Relaxed structures: amorphous Al42Hf33Zr25 oxide

A learned potential made each cell by melting and quenching, and DFT then relaxed it at 0 K.

A cell of the glass, with its volume free (Al16Hf12O66Zr9), relaxed in r2SCAN+rVV10:
103
Lattice="10.6731 0 0 0 10.6731 0 0 0 10.6731" pbc="T T T"
O 5.116 2.263 0.001
Hf 9.725 3.927 0.033
O 6.668 10.172 0.057
O 1.163 3.873 0.213
O 3.631 4.459 0.183
O 2.361 1.399 0.429
O 0.706 6.996 0.394
O 6.1 5.122 0.524
Al 6.325 3.384 0.629
O 2.416 9.154 0.568
Hf 9.748 0.222 0.85
O 10.131 2.218 1.059
Zr 2.178 5.607 1.144
O 9.161 8.978 1.298
O 3.948 6.548 1.418
Hf 9.58 6.975 1.405
Al 5.801 6.631 1.593
Hf 1.308 2.37 1.921
O 9.803 4.839 1.923
O 7.53 7.252 1.942
Zr 7.127 9.445 1.946
O 8.216 0.578 2.127
O 0.576 0.334 2.241
O 5.363 8.416 2.167
O 6.588 3.006 2.295
Zr 3.311 8.358 2.277
O 2.183 4.15 2.592
O 1.666 7.124 2.675
O 5.863 0.158 3.204
O 6.037 5.97 3.444
O 9.628 6.823 3.464
O 3.054 9.937 3.538
O 2.52 1.765 3.72
O 0.314 2.98 3.837
Zr 6.453 3.946 3.948
O 8.005 9.315 3.918
Hf 9.944 4.826 3.958
Hf 7.563 0.913 4.06
Zr 1.173 10.536 4.106
O 4.363 4.249 4.191
Hf 7.681 7.236 4.163
O 8.42 2.745 4.295
O 3.504 7.243 4.299
Zr 4.324 0.732 4.415
Al 1.686 7.122 4.513
Hf 2.474 3.751 4.637
O 1.038 5.412 4.731
O 9.795 0.502 4.83
O 8.118 5.26 4.818
O 0.705 8.722 4.765
O 5.967 2.069 4.96
Al 10.023 2.275 5.179
Hf 4.666 6.067 5.363
O 6.154 7.469 5.544
Al 8.961 9.643 5.653
O 8.556 7.926 5.975
O 4.719 10.429 6.018
O 1.965 0.027 6.062
O 7.542 0.025 6.052
O 3.611 2.318 6.066
O 9.679 3.808 6.139
O 6.184 4.515 6.1
O 3.122 5.031 6.242
O 0.845 2.333 6.356
O 2.006 7.328 6.36
Al 8.02 4.438 6.554
Al 2.31 1.507 6.957
Hf 5.431 2.881 7.042
Zr 1.226 9.022 7.037
Al 6.098 10.488 7.032
O 10.006 9.84 7.159
Hf 7.026 7.406 7.381
O 7.533 2.943 7.462
Al 0.186 3.571 7.553
O 8.162 5.76 7.719
O 5.229 6.432 7.733
Zr 1.947 5.878 7.789
O 0.022 5.302 7.964
O 6.193 9.129 8.117
O 5.943 1.164 8.216
O 1.896 3.741 8.209
O 0.456 7.587 8.505
O 2.745 1.209 8.61
O 4.647 3.859 8.563
Al 9.563 6.555 8.658
O 2.2 9.349 8.743
O 8.545 8.1 8.77
Al 9.377 9.666 8.816
Al 8.297 2.163 8.857
O 9.913 2.909 8.871
O 8.692 0.527 9.404
O 2.859 6.453 9.464
Hf 4.787 5.727 9.633
Zr 2.942 2.97 9.785
Al 5.656 9.004 9.792
O 4.424 10.243 9.905
Al 5.654 0.816 9.968
Al 1.261 8.35 10.017
O 0.015 9.74 10.044
Al 2.712 10.575 9.985
O 7.813 3.044 10.349
O 9.196 5.873 10.304
O 5.732 7.407 10.354

A cell of the glass, with its volume free (Al14Hf12O63Zr9), relaxed in r2SCAN+rVV10:
98
Lattice="10.3459 0 0 0 10.3459 0 0 0 10.3459" pbc="T T T"
Al 6.339 5.908 0.034
O 7.556 7.06 0.52
Hf 1.686 8.358 0.606
O 3.535 2.025 0.703
O 0.155 7.036 0.763
O 3.144 9.849 0.929
O 5.186 5.096 1.051
Hf 7.223 8.957 1.133
O 0.362 10.145 1.126
Al 5.71 3.392 1.4
O 2.129 4.093 1.436
Al 8.756 2.119 1.548
Hf 2.01 1.111 1.684
O 9.237 4.966 1.705
O 3.218 7.303 1.874
O 5.812 0.022 2.034
O 0.072 2.266 2.127
O 7.357 3.099 2.187
O 8.351 0.553 2.305
Hf 3.422 5.344 2.313
O 5.943 7.815 2.465
Zr 4.278 8.957 2.544
O 8.653 8.458 2.594
O 0.928 8.417 2.715
Al 9.817 9.793 2.662
O 4.695 3.522 2.812
Zr 9.995 6.656 2.857
Al 7.984 4.547 3.087
O 1.39 5.56 3.256
O 2.343 2.23 3.438
Zr 0.832 3.605 3.401
O 7.935 6.259 3.391
O 2.868 10.237 3.413
Zr 6.748 0.681 3.807
O 9.399 4.253 4.091
O 3.848 5.289 4.266
Zr 7.074 7.787 4.295
O 0.103 10.326 4.282
O 5.439 9.435 4.413
Al 3.303 1.252 4.598
O 5.08 1.619 4.629
O 6.929 4.199 4.636
Hf 1.504 8.806 4.65
Hf 5.029 3.689 4.783
O 10.295 7.402 4.832
O 3.283 7.859 4.81
O 7.871 9.673 4.874
O 8.007 1.832 4.975
O 0.254 2.513 5.389
O 5.53 7.021 5.548
Al 3.754 6.276 5.746
O 3.122 2.708 5.843
O 2.825 0.011 5.889
Zr 9.282 0.555 5.918
Hf 8.657 3.617 5.9
O 7.964 7.045 5.979
Zr 4.542 9.015 6.176
Al 1.521 2.161 6.527
O 4.805 4.778 6.602
O 9.845 5.132 6.607
O 1.066 8.634 6.644
O 2.363 5.46 6.687
Hf 9.78 7.3 6.874
Zr 6.633 6.179 7.246
O 7.273 4.18 7.324
O 3.765 7.442 7.286
O 0.82 0.788 7.407
O 8.866 2.112 7.447
Al 3.404 3.92 7.394
O 6.092 8.686 7.503
O 8.839 9.628 7.494
Al 1.977 9.771 7.671
O 1.613 3.337 7.761
Al 0.765 4.879 7.757
O 3.746 9.834 8.218
Al 2.616 6.527 8.331
O 0.81 6.603 8.338
O 6.442 0.988 8.354
O 8.435 6.67 8.374
O 3.837 2.464 8.498
Al 7.225 9.701 8.459
Hf 7.448 2.766 8.868
Al 4.662 8.213 8.913
O 3.14 4.947 8.978
O 5.59 6.614 8.973
O 1.106 9.321 9.196
Hf 10.051 0.447 9.331
O 0.224 4.395 9.459
Hf 4.642 0.997 9.604
O 3.104 7.61 9.656
Zr 2.21 3.357 9.898
O 7.458 4.588 9.929
O 8.318 9.714 9.924
O 5.697 9.286 9.958
O 1.22 1.619 10.051
Hf 9.271 5.78 10.108
O 8.815 1.993 10.155
O 5.98 2.389 10.343

A cell of the glass, with its volume free (Al16Hf12O66Zr9), relaxed in r2SCAN+rVV10:
103
Lattice="10.8512 0 0 0 10.8512 0 0 0 10.8512" pbc="T T T"
Hf 10.187 3.405 0.04
O 5.009 4.934 0.146
O 4.289 7.972 0.082
O 0.959 8.335 0.187
O 10.678 10.762 0.746
Al 8.954 0.406 0.792
Hf 4.704 9.839 0.932
O 8.226 6.304 0.988
Hf 5.87 6.543 1.047
O 2.639 10.13 1.025
O 6.574 2.875 1.08
O 9.138 2.066 1.321
O 6.352 8.545 1.334
Zr 2.426 7.539 1.419
O 2.535 4.034 1.771
O 6.203 0.081 1.851
O 10.537 3.969 2
O 8.706 10.186 2.194
O 3.839 1.48 2.298
O 4.266 6.864 2.365
O 1.449 6.206 2.509
Al 7.134 9.556 2.536
Hf 5.903 1.932 2.624
Al 2.812 0.099 2.841
O 6.707 5.916 2.833
Al 8.507 6.094 2.771
Zr 10.712 10.144 2.809
O 1.136 0.776 2.896
Al 9.191 2.995 2.924
O 1.226 8.732 2.882
O 4.025 9.556 2.935
Al 3.345 3.051 2.956
Al 1.134 4.455 2.961
O 4.926 3.746 3.23
O 9.581 7.349 3.395
O 7.619 2.287 3.624
O 8.724 4.606 3.75
O 1.992 3.148 4.036
O 6.689 8.761 4.014
Al 5.967 4.896 4.068
Hf 4.656 7.927 4.076
Zr 0.578 7.17 4.168
O 10.223 2.476 4.287
O 5.345 1.266 4.627
O 0.48 5.193 4.558
O 2.756 0.545 4.658
O 2.796 7.538 4.782
O 10.669 10.6 4.827
Hf 0.997 1.568 5.009
O 8.014 0.095 5.097
O 5.524 6.338 5.085
Hf 7.078 1.959 5.586
O 6.197 3.915 5.553
Zr 9.739 4.198 5.637
O 4.926 9.179 5.754
Hf 6.925 9.477 5.945
Hf 4.162 0.244 6.028
Al 9.452 10.478 6.05
O 0.461 7.85 6.141
O 3.324 4.977 6.179
O 8.842 8.781 6.294
O 8.579 2.857 6.487
O 9.171 5.862 6.512
O 0.773 3.3 6.655
Hf 5.144 5.204 6.786
Zr 2.568 7.64 6.798
O 2.753 9.714 6.781
O 6.213 0.432 6.851
Al 9.758 7.429 6.951
O 0.818 0.713 7.061
Al 1.939 4.567 7.085
O 8.755 0.231 7.578
O 3.653 1.399 7.595
O 1.399 6.105 7.727
O 4.469 7.065 7.659
Al 1.587 10.149 8.031
O 6.711 9.229 8.125
O 5.885 4.495 8.421
Al 7.141 0.137 8.524
Zr 1.422 2.146 8.586
O 2.532 3.863 8.583
O 9.693 7.306 8.74
O 2.035 8.428 8.659
Al 9.739 0.345 8.999
O 6.209 1.536 9.11
Zr 5.274 8.199 9.082
O 0.113 9.983 9.082
Al 4.392 1.098 9.186
O 10.291 1.977 9.297
O 2.199 0.371 9.442
Zr 0.812 6.959 9.537
O 4.829 10.287 9.785
Hf 8.521 6.019 9.909
O 6.625 6.941 9.861
O 8.301 0.083 10.047
O 8.226 4.047 10.014
Hf 6.197 3.351 10.06
O 4.184 2.487 10.254
O 10.447 5.362 10.291
O 1.27 2.999 10.54
Zr 3.037 4.165 10.677
O 2.297 6.117 10.695
Al 1.209 10.126 10.67

A cell of the glass, with its volume free (Al14Hf12O63Zr9), relaxed in r2SCAN+rVV10:
98
Lattice="10.4696 0 0 0 10.4696 0 0 0 10.4696" pbc="T T T"
O 1.486 1.273 0.045
O 3.322 9.278 0.142
O 8.65 10.119 0.1
O 2.639 6.495 0.277
Al 2.031 2.943 0.475
O 0.606 3.836 0.624
Hf 0.001 0.155 0.743
O 6.088 9.726 0.657
Hf 6.795 3.91 0.785
O 8.716 4.532 0.833
O 0.034 6.38 0.774
Hf 4.551 6.115 0.967
O 4.236 0.968 1.209
Hf 7.431 0.693 1.328
O 6.674 5.931 1.438
O 9.305 1.717 1.493
Al 4.477 9.577 1.537
Zr 8.6 6.665 1.695
Al 1.533 6.246 1.759
O 2.95 3.281 1.896
O 6.385 2.3 2.002
O 4.606 7.801 1.999
O 5.186 4.338 2.112
Al 4.545 2.48 2.218
Zr 9.922 3.461 2.46
O 1.731 7.86 2.49
O 0.535 10.421 2.617
O 3.148 5.895 2.761
O 0.782 5.08 2.944
O 9.444 8.201 2.883
O 7.478 10.299 3.162
O 8.368 4.641 3.273
O 7.312 7.29 3.339
Al 0.53 8.798 3.262
O 3.946 9.775 3.283
O 1.047 2.605 3.555
Hf 2.456 4.165 3.745
Zr 6.182 5.667 3.694
Hf 3.356 7.832 3.816
O 4.127 2.15 3.921
Al 8.128 8.689 4.098
O 9.079 2.288 4.288
Al 3.916 0.463 4.614
O 5.091 7.124 4.612
Zr 0.569 0.943 4.672
O 4.333 4.638 4.69
O 1.289 9.154 4.77
O 6.742 2.9 4.877
Al 8.24 3.842 4.874
Zr 7.473 0.935 5.045
O 9.267 10.144 5.044
O 2.429 0.803 5.433
O 7.188 5.364 5.448
O 7.023 9.198 5.539
O 2.531 7.102 5.638
O 1.698 4.449 5.676
O 8.992 7.639 5.682
O 5.235 0.956 5.828
Zr 4.927 3.118 5.776
O 4.059 9.243 5.889
O 9.277 4.211 6.307
Hf 5.63 7.924 6.393
O 0.285 1.576 6.543
Al 9.082 9.231 6.585
Hf 2.035 8.952 6.687
Hf 8.57 6.12 6.862
O 7.925 1.257 6.951
Zr 0.587 3.391 7.053
Zr 2.773 5.701 7.117
Al 4.61 0.084 7.305
O 3.578 3.661 7.283
O 4.747 6.155 7.392
O 0.189 9.087 7.428
O 6.062 3.489 7.544
O 7 7.05 7.697
O 5.571 9.249 7.993
O 2.935 10.289 8.011
O 2.384 7.556 8.201
O 8.386 9.107 8.212
Hf 7.851 2.751 8.26
O 1.314 4.826 8.406
O 9.877 6.629 8.36
O 4.871 1.366 8.56
Al 6.068 5.746 8.621
Al 4.613 3.176 8.676
O 9.783 3.165 8.726
O 7.814 4.897 8.753
Al 9.799 8.313 9.02
Zr 6.854 8.656 9.535
Hf 10.038 5.007 9.709
Hf 3.352 0.719 9.805
O 3.256 2.824 9.752
O 5.322 4.493 9.827
O 5.57 7.038 9.858
Al 2.255 8.037 9.908
O 7.226 2.241 10.056
O 0.643 8.877 10.127
O 8.403 7.549 10.358

A cell of the glass, with its volume free (Al16Hf12O66Zr9), relaxed in r2SCAN+rVV10:
103
Lattice="10.6173 0 0 0 10.6173 0 0 0 10.6173" pbc="T T T"
O 6.732 8.711 0.092
O 1.016 10.095 0.229
Zr 2.153 5.857 0.543
O 0.68 2.476 0.651
Al 2.51 2.534 0.736
O 7.197 5.241 0.74
O 8.173 2.808 0.809
O 6.825 0.481 1.017
O 9.215 7.078 0.989
O 4.084 5.645 1.202
Zr 0.28 8.488 1.258
O 9.851 4.547 1.411
Al 5.814 9.672 1.4
O 4.081 9.862 1.365
O 8.931 9.614 1.497
O 5.611 3.593 1.79
O 2.14 4.037 1.909
Hf 8.645 1.025 2.101
Al 7.388 3.898 2.069
O 1.01 6.696 2.14
O 3.139 1.77 2.181
Al 0.413 3.43 2.183
O 6.439 8.975 2.837
O 1.616 9.452 2.788
Zr 9.623 6.071 2.917
O 10.138 2.045 2.959
Hf 4.1 4.316 2.98
Al 8.24 8.791 3.044
O 7.394 2.287 3.123
Hf 3.176 0.144 3.245
O 9.987 8.265 3.236
O 7.925 7.079 3.485
O 8.056 4.647 3.62
O 0.124 4.358 3.714
O 5.328 5.723 3.746
O 5.16 0.419 3.758
O 8.365 10.45 3.834
O 2.852 5.495 4.033
Al 6.037 1.881 4.185
O 3.832 8.808 4.255
Hf 0.999 8.336 4.393
Al 5.584 9.355 4.366
O 4.684 2.996 4.497
Al 6.935 6.085 4.644
Zr 9.34 3.016 4.776
O 10.446 6.418 4.989
Hf 4.095 6.913 5.014
O 2.746 1.202 5.098
O 5.977 7.697 5.169
Hf 1.372 4.963 5.263
O 0.829 9.851 5.509
Al 8.121 0.201 5.61
O 7.217 1.975 5.586
O 0.679 3.024 5.665
O 2.094 7.172 5.665
O 9.588 1.238 5.758
O 6.494 9.988 5.756
Al 3.658 2.555 6.016
O 6.263 4.992 6.025
O 8.012 6.887 6.117
Zr 0.971 1.059 6.319
O 2.966 4.187 6.417
O 8.852 4.197 6.36
Al 7.112 8.398 6.469
O 8.616 9.446 6.688
Zr 6.822 3.47 6.985
Hf 9.534 6.069 6.961
O 4.098 7.12 7
O 5.002 2.37 7.237
O 0.887 5.379 7.254
O 0.023 7.74 7.526
O 2.569 2.005 7.633
Zr 2.08 7.406 7.769
Al 9.808 9.217 7.933
O 0.073 0.134 8.037
O 6.42 8.056 8.07
O 2.304 9.247 8.277
Zr 1.985 4.051 8.354
Al 4.898 6.931 8.523
Al 4.061 1.653 8.737
O 0.221 2.892 8.736
O 7.925 3.147 8.769
O 4.608 0.009 9.048
O 8.911 5.721 8.953
O 3.087 5.964 8.975
Al 5.842 9.375 9.1
O 7.224 10.586 9.052
O 5.981 5.743 9.223
O 9.123 8.65 9.491
O 4.47 8.223 9.65
Hf 0.483 1.064 9.77
O 5.338 2.59 9.78
O 0.787 5.05 9.912
Hf 7.131 1.748 9.979
Zr 9.615 4.034 10.027
O 2.675 1.216 10.051
O 3.166 3.745 10.15
Hf 7.795 6.848 10.22
Hf 3.011 9.612 10.153
Al 8.233 9.842 10.429
O 9.195 0.816 10.47
Hf 5.206 4.522 10.611
O 1.862 7.804 10.6

A cell of the glass, with its volume free (Al16Hf12O66Zr9), relaxed in r2SCAN+rVV10:
103
Lattice="10.5555 0 0 0 10.5555 0 0 0 10.5555" pbc="T T T"
O 2.912 2.6 0.038
Al 10.184 1.063 0.123
Al 7.194 4.423 0.061
Al 1.674 7.277 0.106
O 5.306 4.594 0.227
Al 2.551 9.853 0.233
O 6.227 0.097 0.343
Hf 9.144 7.001 0.315
O 2.272 5.498 0.378
O 9.31 4.784 0.602
O 1.159 0.355 0.715
O 8.139 8.78 0.762
O 2.973 8.285 0.92
O 5.708 7.88 0.962
O 0.322 7.815 1.135
O 5.277 2.305 1.232
O 3.667 0.367 1.315
O 9.463 1.735 1.605
O 0.95 3.503 1.682
O 7.307 4.084 1.831
Hf 2.257 1.824 1.886
Zr 5.299 4.099 2.257
Zr 4.235 7.641 2.326
Hf 5.638 0.654 2.392
O 3.978 5.662 2.371
O 8.853 7.019 2.442
Hf 9.229 3.864 2.501
Hf 2.051 5.048 2.749
Zr 7.382 8.403 2.742
Al 0.037 7.638 2.842
O 7.51 0.045 2.903
O 3.36 3.241 2.941
O 1.894 7.191 3.059
O 0.019 5.213 3.244
O 6.175 6.854 3.239
O 5.175 9.35 3.177
Hf 9.436 0.713 3.37
O 9.751 9.229 3.421
O 0.996 1.254 3.501
O 5.87 2.401 3.541
O 3.928 0.757 4.097
O 8.654 2.418 4.051
O 8.225 4.879 4.158
O 5.434 4.641 4.523
Al 4.312 2.463 4.565
O 0.014 7.261 4.616
O 4.064 7.621 4.555
O 2.422 5.338 4.733
Al 4.199 9.584 4.743
Al 5.484 6.414 4.761
Al 9.628 5.68 4.872
O 7.492 8.595 4.936
Hf 7.072 3.433 4.978
O 2.363 9.528 5.249
Zr 2.038 7.34 5.283
O 2.778 2.752 5.376
Zr 1.631 1.02 5.464
Hf 9.42 8.767 5.497
O 10.063 0.241 5.554
O 10.379 4.349 5.759
O 5.502 2.225 5.963
O 5.327 9.828 6.161
O 8.919 6.737 6.265
O 5.864 6.969 6.409
Zr 1.93 4.315 6.461
Al 6.668 8.656 6.656
O 7.679 3.711 6.837
Al 4.999 0.876 6.948
O 0.896 2.519 6.927
O 1.309 6.205 6.888
O 0.442 8.502 6.925
O 3.189 0.699 6.99
O 3.285 7.851 7.038
Al 9.639 3.426 7.09
O 8.257 9.61 7.191
O 3.832 5.023 7.314
O 8.909 1.843 7.523
Al 4.461 6.652 7.456
Al 9.618 0.258 7.585
Hf 2.227 9.384 7.746
O 0.841 0.306 7.852
Hf 10.121 6.704 7.855
Al 7.299 2.399 8.05
O 6.192 0.929 8.3
O 9.865 4.638 8.369
O 4.22 2.66 8.56
O 1.939 4.035 8.634
O 6.291 8.403 8.59
Zr 2.082 1.899 8.658
O 9.004 7.927 9.07
O 4.517 6.504 9.203
O 3.289 0.121 9.348
Hf 3.786 4.541 9.419
O 9.262 0.192 9.464
O 1.757 8.657 9.498
O 7.146 3.016 9.63
Zr 7.577 9.658 9.605
O 0.311 2.341 9.703
O 0.352 6.385 9.749
Al 5.94 7.183 9.939
Hf 4.863 1.41 10.082
O 7.334 6.121 10.147
Zr 0.531 4.331 10.182
